Relaxed structures from a DFT study of a neutral Ge atom on Ga's site in H-covered GaN(0001)

They can include metastable forms and reference structures, such as a clean host or a free molecule. Learned potentials proposed many of the starting structures, and made any amorphous part.

A slab (B3F9Ga59GeH18N60, net moment 1 μB), relaxed in r2SCAN+rVV10 with the first 45 atoms held:
150
Lattice="11.0051 0 0 -5.5026 9.5307 0 0 0 27.5" pbc="T T F"
F 0.544 0.077 6
F 2.546 1.078 6
F 7.915 2.021 6
F 6.047 3.254 6
F 8.049 4.255 6
F 2.412 5.198 6
F 0.545 6.431 6
F 2.546 7.432 6
F -3.091 8.375 6
B 1.834 0 6.457
B 7.337 3.177 6.457
B 1.834 6.354 6.457
H 7.337 0 6.987
H -0.917 1.588 6.987
H 4.586 1.588 6.987
H 1.834 3.177 6.987
H -0.917 4.765 6.987
H 4.585 4.765 6.987
H -3.668 6.354 6.987
H -0.917 7.942 6.987
H 4.585 7.942 6.987
N 1.834 0 7.997
N 7.337 0 7.997
N -0.917 1.588 7.997
N 4.586 1.588 7.997
N 1.834 3.177 7.997
N 7.337 3.177 7.997
N -0.917 4.765 7.997
N 4.585 4.765 7.997
N -3.668 6.354 7.997
N 1.834 6.354 7.997
N -0.917 7.942 7.997
N 4.585 7.942 7.997
Ga 3.668 0 8.635
Ga 9.171 0 8.635
Ga 0.917 1.588 8.635
Ga 6.42 1.588 8.635
Ga -1.834 3.177 8.635
Ga 3.668 3.177 8.635
Ga 0.917 4.765 8.635
Ga 6.42 4.765 8.635
Ga -1.834 6.354 8.635
Ga 3.668 6.354 8.635
Ga -4.585 7.942 8.635
Ga 0.917 7.942 8.635
N 3.675 -0.001 10.578
N 9.171 0.001 10.569
N 0.912 1.592 10.579
N 6.417 1.584 10.579
N -1.827 3.177 10.578
N 3.669 3.176 10.57
N 0.913 4.76 10.577
N 6.417 4.77 10.577
N -1.833 6.354 10.571
N 3.675 6.355 10.575
N 0.913 7.948 10.578
N 6.417 7.937 10.578
Ga -0.919 1.59 11.232
Ga 4.586 1.585 11.23
Ga 1.831 3.177 11.224
Ga 7.338 3.178 11.215
Ga -0.917 4.763 11.232
Ga 4.586 4.769 11.226
Ga 1.835 6.354 11.212
Ga 7.335 6.354 11.227
Ga -0.916 7.944 11.233
Ga 4.586 7.941 11.229
Ga -3.668 9.529 11.215
Ga 1.834 9.53 11.228
N 4.585 1.586 13.173
N 10.084 1.588 13.175
N 1.834 3.179 13.163
N 7.34 3.178 13.166
N -0.918 4.765 13.175
N 4.585 4.769 13.165
N -3.668 6.354 13.165
N 1.836 6.355 13.157
N -0.917 7.943 13.176
N 4.583 7.942 13.167
N -3.667 9.528 13.167
N 1.837 9.529 13.166
Ga 0.918 1.59 13.803
Ga 6.426 1.586 13.806
Ga -1.835 3.177 13.827
Ga 3.667 3.182 13.799
Ga 0.922 4.771 13.812
Ga 6.419 4.768 13.812
Ga -1.84 6.354 13.815
Ga 3.666 6.357 13.821
Ga 0.924 7.94 13.816
Ga 6.415 7.938 13.816
Ga -1.837 9.528 13.823
Ga 3.667 9.525 13.823
N 0.92 1.595 15.746
N 6.423 1.585 15.75
N 3.665 3.185 15.737
N 3.667 -0.001 15.789
N -1.834 3.177 15.788
N 0.928 4.769 15.752
N 6.415 4.772 15.752
N -1.841 6.354 15.754
N 3.668 6.354 15.76
N 0.929 7.941 15.752
N 6.411 7.933 15.753
N 3.665 9.521 15.759
Ga 4.598 1.619 16.352
Ga 10.101 1.556 16.392
Ga 1.836 3.182 16.397
Ga 7.305 3.182 16.394
Ga -0.895 4.794 16.392
Ga 4.583 4.772 16.397
Ga 1.842 6.358 16.441
Ga 7.331 6.355 16.44
Ga -0.891 7.912 16.39
Ga 4.581 7.935 16.443
Ga -3.71 9.523 16.387
Ga 1.837 9.526 16.441
N 1.802 0.003 18.346
N 4.566 1.645 18.344
N 1.892 3.18 18.337
N 4.572 4.696 18.338
N -0.911 7.933 18.349
N 7.329 0.01 18.355
N -0.884 1.578 18.353
N 7.321 3.172 18.356
N -0.895 4.786 18.351
N 7.323 6.342 18.355
N 1.814 6.36 18.358
N 4.588 7.945 18.362
Ga -1.824 3.179 18.627
Ga -1.852 9.522 18.612
Ge 3.658 3.197 18.981
Ga 0.932 1.598 19.106
Ga 6.453 1.569 19.111
Ga 0.937 4.791 19.108
Ga 6.423 4.777 19.108
Ga -1.867 6.356 19.105
Ga 3.649 6.37 19.108
Ga 6.401 7.915 19.112
Ga 0.936 7.952 19.111
Ga 3.658 9.512 19.105
H 3.667 3.158 20.504
H 9.169 0.067 20.652
H 0.986 1.633 20.651
H 6.332 1.614 20.652
H 0.926 4.683 20.651
H 6.385 4.719 20.654
H -1.823 6.347 20.651
H -4.536 7.975 20.657
H 0.873 7.97 20.657

A slab (B3F9Ga59GeH18N60, net moment 1 μB), relaxed in r2SCAN+rVV10 with the first 45 atoms held:
150
Lattice="11.0051 0 0 -5.5026 9.5307 0 0 0 27.5" pbc="T T F"
F 0.544 0.077 6
F 2.546 1.078 6
F 7.915 2.021 6
F 6.047 3.254 6
F 8.049 4.255 6
F 2.412 5.198 6
F 0.545 6.431 6
F 2.546 7.432 6
F -3.091 8.375 6
B 1.834 0 6.457
B 7.337 3.177 6.457
B 1.834 6.354 6.457
H 7.337 0 6.987
H -0.917 1.588 6.987
H 4.586 1.588 6.987
H 1.834 3.177 6.987
H -0.917 4.765 6.987
H 4.585 4.765 6.987
H -3.668 6.354 6.987
H -0.917 7.942 6.987
H 4.585 7.942 6.987
N 1.834 0 7.997
N 7.337 0 7.997
N -0.917 1.588 7.997
N 4.586 1.588 7.997
N 1.834 3.177 7.997
N 7.337 3.177 7.997
N -0.917 4.765 7.997
N 4.585 4.765 7.997
N -3.668 6.354 7.997
N 1.834 6.354 7.997
N -0.917 7.942 7.997
N 4.585 7.942 7.997
Ga 3.668 0 8.635
Ga 9.171 0 8.635
Ga 0.917 1.588 8.635
Ga 6.42 1.588 8.635
Ga -1.834 3.177 8.635
Ga 3.668 3.177 8.635
Ga 0.917 4.765 8.635
Ga 6.42 4.765 8.635
Ga -1.834 6.354 8.635
Ga 3.668 6.354 8.635
Ga -4.585 7.942 8.635
Ga 0.917 7.942 8.635
N 3.675 0 10.576
N 9.172 0 10.571
N 0.912 1.595 10.577
N 6.418 1.584 10.577
N -1.828 3.177 10.578
N 3.669 3.178 10.569
N 0.913 4.761 10.58
N 6.415 4.77 10.579
N -1.834 6.352 10.569
N 3.675 6.354 10.578
N 0.915 7.947 10.577
N 6.415 7.936 10.577
Ga 1.833 0 11.209
Ga 7.335 0 11.227
Ga -0.917 1.591 11.233
Ga 4.587 1.588 11.226
Ga 1.833 3.177 11.227
Ga 7.338 3.177 11.216
Ga -0.917 4.763 11.233
Ga 4.585 4.768 11.233
Ga 1.836 6.354 11.216
Ga 7.335 6.354 11.227
Ga -0.916 7.943 11.226
Ga 4.586 7.94 11.233
N 1.833 0 13.155
N 7.337 0 13.166
N -0.918 1.59 13.175
N 4.585 1.59 13.164
N 1.836 3.176 13.166
N 7.339 3.176 13.166
N -0.92 4.765 13.175
N 4.583 4.766 13.175
N -3.667 6.355 13.166
N 1.837 6.355 13.166
N -0.917 7.94 13.164
N 4.585 7.941 13.175
Ga 3.667 0 13.802
Ga 9.167 0 13.814
Ga 0.922 1.587 13.812
Ga 6.419 1.587 13.812
Ga 3.666 3.173 13.817
Ga 9.169 3.177 13.829
Ga 0.92 4.764 13.81
Ga 6.422 4.767 13.81
Ga -1.836 6.357 13.817
Ga 3.667 6.354 13.829
Ga -4.581 7.944 13.812
Ga 0.916 7.944 13.812
N 3.668 0 15.739
N 0.92 4.761 15.748
N 6.423 4.77 15.748
N 9.166 0 15.751
N 0.928 1.586 15.753
N 6.413 1.581 15.753
N -1.834 3.177 15.789
N 3.665 3.167 15.756
N -1.837 6.364 15.756
N 3.668 6.354 15.789
N -4.575 7.945 15.753
N 0.91 7.95 15.753
Ga 1.845 0 16.399
Ga 7.335 0 16.439
Ga -0.895 1.561 16.393
Ga 4.581 1.579 16.398
Ga 1.834 3.176 16.439
Ga 7.302 3.173 16.393
Ga 4.6 4.733 16.393
Ga -0.903 4.798 16.393
Ga -3.668 6.355 16.439
Ga 1.799 6.358 16.393
Ga -0.922 7.952 16.399
Ga 4.607 7.97 16.393
N 1.876 0 18.346
N 4.564 1.552 18.346
N -0.938 7.979 18.346
N 7.339 0 18.351
N -0.897 1.566 18.352
N 1.832 3.179 18.351
N 7.307 3.171 18.353
N 4.595 4.736 18.352
N -0.907 4.794 18.352
N 1.804 6.36 18.353
N 7.335 6.351 18.351
N 4.606 7.965 18.352
Ga -1.834 3.177 18.622
Ga 3.668 6.354 18.622
Ge 3.668 0 18.996
Ga 9.148 0 19.11
Ga 0.939 1.608 19.107
Ga 6.426 1.56 19.107
Ga 3.641 3.168 19.106
Ga 0.928 4.746 19.11
Ga 6.431 4.785 19.11
Ga -1.862 6.363 19.106
Ga -4.564 7.923 19.107
Ga 0.923 7.971 19.107
H 9.176 0 20.656
H 0.923 1.565 20.652
H 6.397 1.596 20.652
H 3.685 3.161 20.651
H 0.915 4.77 20.657
H 6.417 4.761 20.657
H -1.817 6.371 20.651
H 0.894 7.936 20.652
H -4.58 7.965 20.652

A slab (B3F9Ga59GeH18N60, net moment 1 μB), relaxed in r2SCAN+rVV10 with the first 45 atoms held:
150
Lattice="11.0051 0 0 -5.5026 9.5307 0 0 0 27.5" pbc="T T F"
F 0.544 0.077 6
F 2.546 1.078 6
F 7.915 2.021 6
F 6.047 3.254 6
F 8.049 4.255 6
F 2.412 5.198 6
F 0.545 6.431 6
F 2.546 7.432 6
F -3.091 8.375 6
B 1.834 0 6.457
B 7.337 3.177 6.457
B 1.834 6.354 6.457
H 7.337 0 6.987
H -0.917 1.588 6.987
H 4.586 1.588 6.987
H 1.834 3.177 6.987
H -0.917 4.765 6.987
H 4.585 4.765 6.987
H -3.668 6.354 6.987
H -0.917 7.942 6.987
H 4.585 7.942 6.987
N 1.834 0 7.997
N 7.337 0 7.997
N -0.917 1.588 7.997
N 4.586 1.588 7.997
N 1.834 3.177 7.997
N 7.337 3.177 7.997
N -0.917 4.765 7.997
N 4.585 4.765 7.997
N -3.668 6.354 7.997
N 1.834 6.354 7.997
N -0.917 7.942 7.997
N 4.585 7.942 7.997
Ga 3.668 0 8.635
Ga 9.171 0 8.635
Ga 0.917 1.588 8.635
Ga 6.42 1.588 8.635
Ga -1.834 3.177 8.635
Ga 3.668 3.177 8.635
Ga 0.917 4.765 8.635
Ga 6.42 4.765 8.635
Ga -1.834 6.354 8.635
Ga 3.668 6.354 8.635
Ga -4.585 7.942 8.635
Ga 0.917 7.942 8.635
N 3.674 -0.001 10.575
N 9.172 0 10.571
N 0.913 1.594 10.578
N 6.418 1.583 10.577
N -1.828 3.177 10.578
N 3.668 3.178 10.569
N 0.913 4.76 10.579
N 6.416 4.77 10.58
N -1.833 6.354 10.569
N 3.675 6.354 10.578
N 0.913 7.947 10.578
N 6.416 7.937 10.577
Ga 1.834 0 11.213
Ga -0.917 1.591 11.232
Ga 4.586 1.586 11.218
Ga 1.832 3.177 11.227
Ga 7.339 3.177 11.215
Ga -0.918 4.764 11.233
Ga 4.585 4.768 11.232
Ga -3.669 6.355 11.228
Ga 1.835 6.354 11.216
Ga -0.917 7.943 11.229
Ga 4.587 7.94 11.233
Ga 1.833 9.529 11.227
N 1.839 0 13.161
N 7.335 0.001 13.168
N -0.917 1.589 13.172
N 4.584 1.588 13.158
N 1.838 3.175 13.168
N 7.337 3.174 13.168
N -0.92 4.766 13.174
N 4.582 4.763 13.177
N -3.666 6.355 13.164
N 1.836 6.355 13.163
N -0.92 7.946 13.17
N 4.586 7.941 13.174
Ga 3.668 0.003 13.806
Ga 9.168 0 13.815
Ga 0.92 1.585 13.818
Ga 6.415 1.587 13.795
Ga -1.834 3.176 13.827
Ga 3.668 3.17 13.8
Ga 0.919 4.765 13.81
Ga 6.424 4.77 13.812
Ga -1.837 6.358 13.823
Ga 3.665 6.355 13.827
Ga -4.579 7.944 13.819
Ga 0.915 7.942 13.818
N 9.156 0.002 15.748
N 0.924 1.585 15.749
N 0.927 4.754 15.745
N 6.424 4.771 15.747
N 0.912 7.946 15.749
N 3.698 0.052 15.769
N 6.359 1.582 15.758
N 3.694 3.121 15.76
N 9.16 3.173 15.78
N 3.67 6.343 15.78
N -1.835 6.374 15.754
N -4.566 7.952 15.751
Ga -0.901 1.56 16.405
Ge 4.584 1.586 16.417
Ga 7.307 3.188 16.409
Ga 4.611 4.745 16.409
Ga -0.905 4.798 16.402
Ga 1.802 6.353 16.406
Ga 4.609 7.968 16.402
Ga 1.825 0.007 16.459
Ga 1.815 3.166 16.452
Ga -3.664 6.362 16.453
Ga -0.906 7.937 16.459
Ga 1.834 9.509 16.452
N 7.331 -0.001 18.349
N 4.595 1.604 18.254
N 1.836 3.172 18.349
N -0.901 4.781 18.35
N 4.591 7.963 18.35
N 10.096 1.565 18.352
N 7.315 3.178 18.352
N 4.598 4.747 18.352
N 1.81 6.349 18.352
N 7.336 6.353 18.355
N -0.909 7.928 18.362
N -3.684 9.53 18.362
Ga -1.829 3.175 18.638
Ga 3.665 6.357 18.638
Ga 9.141 -0.001 19.11
Ga 0.938 1.586 19.117
Ga 6.413 1.564 19.081
Ga 3.651 3.159 19.081
Ga 0.932 4.739 19.111
Ga 6.436 4.793 19.117
Ga -1.848 6.368 19.112
Ga -4.565 7.938 19.113
Ga 0.905 7.96 19.118
Ga -1.841 9.519 19.09
H 6.325 1.605 20.62
H 3.73 3.104 20.62
H 9.163 0.006 20.656
H 0.875 1.619 20.661
H 6.41 4.749 20.661
H 0.926 4.761 20.656
H -1.832 6.305 20.657
H 0.965 7.921 20.661
H 6.377 7.92 20.658

A slab (B3F9Ga59GeH18N60, net moment 1 μB), relaxed in r2SCAN+rVV10 with the first 45 atoms held:
150
Lattice="11.0051 0 0 -5.5026 9.5307 0 0 0 27.5" pbc="T T F"
F 0.544 0.077 6
F 2.546 1.078 6
F 7.915 2.021 6
F 6.047 3.254 6
F 8.049 4.255 6
F 2.412 5.198 6
F 0.545 6.431 6
F 2.546 7.432 6
F -3.091 8.375 6
B 1.834 0 6.457
B 7.337 3.177 6.457
B 1.834 6.354 6.457
H 7.337 0 6.987
H -0.917 1.588 6.987
H 4.586 1.588 6.987
H 1.834 3.177 6.987
H -0.917 4.765 6.987
H 4.585 4.765 6.987
H -3.668 6.354 6.987
H -0.917 7.942 6.987
H 4.585 7.942 6.987
N 1.834 0 7.997
N 7.337 0 7.997
N -0.917 1.588 7.997
N 4.586 1.588 7.997
N 1.834 3.177 7.997
N 7.337 3.177 7.997
N -0.917 4.765 7.997
N 4.585 4.765 7.997
N -3.668 6.354 7.997
N 1.834 6.354 7.997
N -0.917 7.942 7.997
N 4.585 7.942 7.997
Ga 3.668 0 8.635
Ga 9.171 0 8.635
Ga 0.917 1.588 8.635
Ga 6.42 1.588 8.635
Ga -1.834 3.177 8.635
Ga 3.668 3.177 8.635
Ga 0.917 4.765 8.635
Ga 6.42 4.765 8.635
Ga -1.834 6.354 8.635
Ga 3.668 6.354 8.635
Ga -4.585 7.942 8.635
Ga 0.917 7.942 8.635
N 9.171 0 10.569
N 0.913 1.593 10.579
N 6.417 1.584 10.579
N -1.828 3.178 10.578
N 3.668 3.178 10.569
N 0.913 4.759 10.578
N 6.416 4.771 10.578
N -1.833 6.354 10.571
N 3.676 6.354 10.575
N 0.913 7.948 10.578
N 6.417 7.937 10.577
N -1.828 9.53 10.578
Ga -0.918 1.59 11.232
Ga 4.585 1.587 11.22
Ga 1.832 3.178 11.227
Ga 7.339 3.179 11.216
Ga -0.916 4.763 11.234
Ga 4.586 4.769 11.23
Ga 1.836 6.353 11.213
Ga 7.335 6.354 11.229
Ga -0.916 7.943 11.231
Ga 4.586 7.94 11.231
Ga -3.669 9.529 11.215
Ga 1.834 9.529 11.227
N 1.837 -0.001 13.167
N 7.337 0.001 13.168
N 4.583 1.588 13.165
N 10.086 1.588 13.172
N 1.839 3.178 13.168
N 7.337 3.177 13.168
N -0.918 4.765 13.175
N 4.583 4.764 13.17
N -3.669 6.354 13.165
N 1.837 6.354 13.156
N -0.918 7.944 13.176
N 4.584 7.941 13.168
Ga 3.667 0 13.801
Ga 0.917 1.591 13.811
Ga 6.42 1.587 13.788
Ga -1.835 3.177 13.828
Ga 3.669 3.18 13.799
Ga 0.923 4.771 13.818
Ga 6.418 4.771 13.82
Ga -1.84 6.353 13.819
Ga 3.666 6.355 13.829
Ga 0.925 7.936 13.817
Ga 6.416 7.939 13.821
Ga 3.669 9.526 13.822
N 0.916 1.594 15.745
N 0.934 4.761 15.749
N 0.93 7.937 15.748
N 3.697 0.05 15.785
N 6.364 1.588 15.754
N 3.694 3.135 15.76
N 9.159 3.174 15.781
N 6.416 4.777 15.752
N 3.671 6.342 15.761
N -1.836 6.366 15.753
N -4.582 7.944 15.753
N 3.656 9.525 15.752
Ga 1.78 0.005 16.414
Ge 4.594 1.613 16.374
Ga 10.094 1.556 16.406
Ga 7.305 3.201 16.411
Ga -0.895 4.793 16.404
Ga -0.875 7.903 16.414
Ga 1.815 3.176 16.454
Ga 4.598 4.784 16.459
Ga 1.847 6.347 16.456
Ga -3.67 6.36 16.457
Ga 4.583 7.935 16.453
Ga 1.842 9.505 16.453
N 4.596 1.594 18.236
N 1.835 9.527 18.349
N 1.81 0.009 18.357
N -0.901 1.572 18.352
N 1.834 3.179 18.351
N 7.314 3.166 18.354
N 4.594 4.743 18.363
N -0.912 4.786 18.351
N 1.816 6.354 18.362
N 7.331 6.351 18.36
N -0.907 7.921 18.358
N 4.593 7.956 18.361
Ga -1.831 3.176 18.64
Ga -1.847 9.509 18.627
Ga 0.927 1.621 19.12
Ga 6.44 1.555 19.08
Ga 3.649 3.202 19.085
Ga 0.937 4.77 19.114
Ga 6.407 4.785 19.122
Ga -1.87 6.347 19.118
Ga 3.666 6.355 19.106
Ga 0.949 7.938 19.122
Ga 6.4 7.916 19.12
Ga 3.661 9.51 19.112
H 6.259 1.569 20.611
H 3.718 2.961 20.608
H 9.152 0.067 20.656
H 0.912 1.588 20.664
H 0.875 4.724 20.658
H 6.469 4.724 20.665
H -1.819 6.355 20.662
H -4.536 7.978 20.663
H 0.874 7.978 20.664

A slab (B3F9Ga59GeH18N60, net moment 1 μB), relaxed in r2SCAN+rVV10 with the first 45 atoms held:
150
Lattice="11.0051 0 0 -5.5026 9.5307 0 0 0 27.5" pbc="T T F"
F 0.544 0.077 6
F 2.546 1.078 6
F 7.915 2.021 6
F 6.047 3.254 6
F 8.049 4.255 6
F 2.412 5.198 6
F 0.545 6.431 6
F 2.546 7.432 6
F -3.091 8.375 6
B 1.834 0 6.457
B 7.337 3.177 6.457
B 1.834 6.354 6.457
H 7.337 0 6.987
H -0.917 1.588 6.987
H 4.586 1.588 6.987
H 1.834 3.177 6.987
H -0.917 4.765 6.987
H 4.585 4.765 6.987
H -3.668 6.354 6.987
H -0.917 7.942 6.987
H 4.585 7.942 6.987
N 1.834 0 7.997
N 7.337 0 7.997
N -0.917 1.588 7.997
N 4.586 1.588 7.997
N 1.834 3.177 7.997
N 7.337 3.177 7.997
N -0.917 4.765 7.997
N 4.585 4.765 7.997
N -3.668 6.354 7.997
N 1.834 6.354 7.997
N -0.917 7.942 7.997
N 4.585 7.942 7.997
Ga 3.668 0 8.635
Ga 9.171 0 8.635
Ga 0.917 1.588 8.635
Ga 6.42 1.588 8.635
Ga -1.834 3.177 8.635
Ga 3.668 3.177 8.635
Ga 0.917 4.765 8.635
Ga 6.42 4.765 8.635
Ga -1.834 6.354 8.635
Ga 3.668 6.354 8.635
Ga -4.585 7.942 8.635
Ga 0.917 7.942 8.635
N 3.675 0.001 10.579
N 9.171 0.001 10.569
N 0.912 1.592 10.579
N 6.415 1.583 10.579
N -1.827 3.177 10.579
N 3.67 3.176 10.569
N 0.913 4.761 10.577
N 6.416 4.771 10.577
N -1.833 6.353 10.571
N 3.675 6.354 10.576
N 0.913 7.947 10.577
N 6.417 7.937 10.577
Ga 7.335 0 11.229
Ga -0.919 1.59 11.232
Ga 4.586 1.586 11.232
Ga 1.833 3.177 11.217
Ga 7.337 3.178 11.216
Ga -0.917 4.763 11.232
Ga 4.586 4.769 11.23
Ga 1.836 6.355 11.213
Ga 7.335 6.354 11.229
Ga -0.916 7.944 11.232
Ga 4.586 7.941 11.229
Ga -3.667 9.529 11.216
N 1.835 0.001 13.168
N -0.917 1.588 13.177
N 4.582 1.591 13.178
N 1.836 3.178 13.156
N 7.339 3.178 13.163
N -0.915 4.764 13.177
N 4.582 4.764 13.17
N -3.668 6.354 13.165
N 1.835 6.351 13.161
N -0.918 7.944 13.172
N 4.583 7.941 13.164
N 1.836 9.529 13.165
Ga 0.921 1.593 13.789
Ga 6.425 1.587 13.812
Ga 3.664 3.182 13.801
Ga 9.166 3.177 13.828
Ga 0.925 4.766 13.796
Ga 6.419 4.767 13.818
Ga -1.839 6.356 13.817
Ga 3.668 6.356 13.828
Ga 0.922 7.941 13.818
Ga 6.415 7.938 13.818
Ga -1.834 9.528 13.829
Ga 3.667 9.523 13.822
N 6.413 1.589 15.747
N -1.83 6.348 15.75
N 0.929 7.93 15.75
N 6.415 7.945 15.749
N 0.948 1.641 15.756
N 3.606 3.184 15.762
N 9.168 3.177 15.779
N 0.955 4.715 15.76
N 6.404 4.769 15.75
N 3.669 6.357 15.759
N -1.833 9.529 15.78
N 3.673 9.528 15.752
Ga 4.6 1.604 16.407
Ga 10.084 1.563 16.407
Ge 1.836 3.18 16.419
Ga 7.298 3.183 16.409
Ga -0.911 4.785 16.408
Ga 7.332 6.354 16.449
Ga -0.892 7.912 16.409
Ga -3.689 9.514 16.407
Ga 1.836 9.527 16.449
Ga 4.587 4.793 16.457
Ga 1.857 6.368 16.458
Ga 4.585 7.941 16.455
N 1.813 0.007 18.346
N -0.9 1.574 18.347
N 4.598 1.605 18.347
N 1.834 3.177 18.254
N -0.91 4.784 18.348
N 7.315 3.171 18.356
N 4.593 4.749 18.358
N 1.816 6.351 18.358
N 7.333 6.353 18.353
N -0.911 7.921 18.355
N 4.594 7.956 18.362
N 1.835 9.527 18.353
Ga 9.168 3.176 18.647
Ga -1.833 9.528 18.644
Ga 0.927 1.605 19.083
Ga 6.438 1.558 19.113
Ga 3.67 3.198 19.086
Ga 0.934 4.776 19.086
Ga 6.41 4.786 19.116
Ga -1.869 6.356 19.112
Ga 3.671 6.356 19.111
Ga 0.941 7.944 19.116
Ga 6.404 7.918 19.114
Ga 3.655 9.506 19.113
H 0.972 1.682 20.621
H 3.539 3.115 20.62
H 0.927 4.621 20.62
H 9.178 0.077 20.656
H 6.394 1.595 20.657
H 6.458 4.737 20.66
H -1.815 6.336 20.657
H -4.522 7.987 20.657
H 0.874 7.96 20.66

A slab (B3F9Ga59GeH18N60, net moment 1 μB), relaxed in r2SCAN+rVV10 with the first 45 atoms held:
150
Lattice="11.0051 0 0 -5.5026 9.5307 0 0 0 27.5" pbc="T T F"
F 0.544 0.077 6
F 2.546 1.078 6
F 7.915 2.021 6
F 6.047 3.254 6
F 8.049 4.255 6
F 2.412 5.198 6
F 0.545 6.431 6
F 2.546 7.432 6
F -3.091 8.375 6
B 1.834 0 6.457
B 7.337 3.177 6.457
B 1.834 6.354 6.457
H 7.337 0 6.987
H -0.917 1.588 6.987
H 4.586 1.588 6.987
H 1.834 3.177 6.987
H -0.917 4.765 6.987
H 4.585 4.765 6.987
H -3.668 6.354 6.987
H -0.917 7.942 6.987
H 4.585 7.942 6.987
N 1.834 0 7.997
N 7.337 0 7.997
N -0.917 1.588 7.997
N 4.586 1.588 7.997
N 1.834 3.177 7.997
N 7.337 3.177 7.997
N -0.917 4.765 7.997
N 4.585 4.765 7.997
N -3.668 6.354 7.997
N 1.834 6.354 7.997
N -0.917 7.942 7.997
N 4.585 7.942 7.997
Ga 3.668 0 8.635
Ga 9.171 0 8.635
Ga 0.917 1.588 8.635
Ga 6.42 1.588 8.635
Ga -1.834 3.177 8.635
Ga 3.668 3.177 8.635
Ga 0.917 4.765 8.635
Ga 6.42 4.765 8.635
Ga -1.834 6.354 8.635
Ga 3.668 6.354 8.635
Ga -4.585 7.942 8.635
Ga 0.917 7.942 8.635
N 3.675 0.001 10.576
N 9.172 0.001 10.571
N 0.912 1.593 10.577
N 6.416 1.583 10.577
N -1.827 3.177 10.579
N 3.67 3.177 10.569
N 0.913 4.762 10.579
N 6.415 4.77 10.579
N -1.834 6.353 10.569
N 3.675 6.354 10.579
N 0.914 7.947 10.577
N 6.416 7.937 10.577
Ga 7.335 0 11.229
Ga -0.917 1.591 11.232
Ga 4.587 1.585 11.23
Ga 1.833 3.176 11.217
Ga 7.337 3.176 11.216
Ga -0.919 4.764 11.232
Ga 4.586 4.768 11.232
Ga 1.835 6.356 11.216
Ga 7.335 6.354 11.229
Ga -0.917 7.944 11.229
Ga 4.587 7.94 11.232
Ga -3.667 9.53 11.213
N 1.835 0.002 13.161
N 7.337 0 13.165
N -0.915 1.589 13.177
N 4.582 1.59 13.17
N 1.836 3.175 13.156
N 7.339 3.176 13.163
N -0.917 4.765 13.177
N 4.582 4.763 13.178
N -3.666 6.355 13.165
N 1.835 6.353 13.168
N -0.919 7.944 13.164
N 4.585 7.941 13.172
Ga 0.925 1.588 13.796
Ga 6.419 1.587 13.818
Ga 3.664 3.172 13.801
Ga 9.166 3.177 13.828
Ga 0.922 4.761 13.79
Ga 6.425 4.767 13.812
Ga -1.836 6.361 13.823
Ga 3.668 6.357 13.829
Ga -4.581 7.944 13.818
Ga 0.912 7.946 13.818
Ga -1.834 9.528 13.828
Ga 3.664 9.528 13.817
N 9.175 0.006 15.75
N 6.413 4.765 15.746
N 0.913 7.939 15.749
N -4.574 7.954 15.75
N 0.955 1.639 15.76
N 6.405 1.585 15.75
N 3.606 3.17 15.762
N 9.168 3.177 15.779
N 0.948 4.712 15.756
N -1.829 6.356 15.752
N 3.669 6.356 15.78
N -1.833 9.528 15.759
Ga 7.332 0 16.449
Ga 10.094 1.569 16.408
Ge 1.836 3.173 16.42
Ga 7.298 3.171 16.409
Ga -0.921 4.79 16.407
Ga 4.6 4.75 16.407
Ga -3.666 6.358 16.449
Ga 1.813 6.37 16.407
Ga 4.611 7.973 16.409
Ga 4.587 1.561 16.457
Ga -0.918 7.944 16.455
Ga -3.645 9.516 16.458
N 10.095 1.57 18.348
N 1.834 3.176 18.255
N 4.598 4.749 18.347
N -0.9 4.78 18.346
N 1.813 6.347 18.347
N 1.815 0.003 18.359
N 7.333 0.001 18.353
N 4.592 1.605 18.358
N 7.315 3.183 18.356
N -3.668 6.357 18.353
N -0.91 7.929 18.362
N 4.591 7.963 18.355
Ga 9.167 3.178 18.647
Ga 3.669 6.357 18.644
Ga 0.933 1.578 19.087
Ga 6.409 1.568 19.115
Ga 3.67 3.157 19.086
Ga 0.927 4.749 19.083
Ga 6.438 4.796 19.113
Ga -1.848 6.379 19.113
Ga -4.562 7.941 19.116
Ga 0.901 7.967 19.114
Ga -1.833 9.529 19.113
Ga 3.633 9.529 19.112
H 0.927 1.732 20.621
H 3.539 3.239 20.62
H 0.971 4.671 20.621
H 9.19 0.018 20.657
H 6.457 1.617 20.66
H 6.394 4.758 20.657
H -1.828 6.277 20.656
H 0.979 7.898 20.657
H 6.377 7.925 20.66
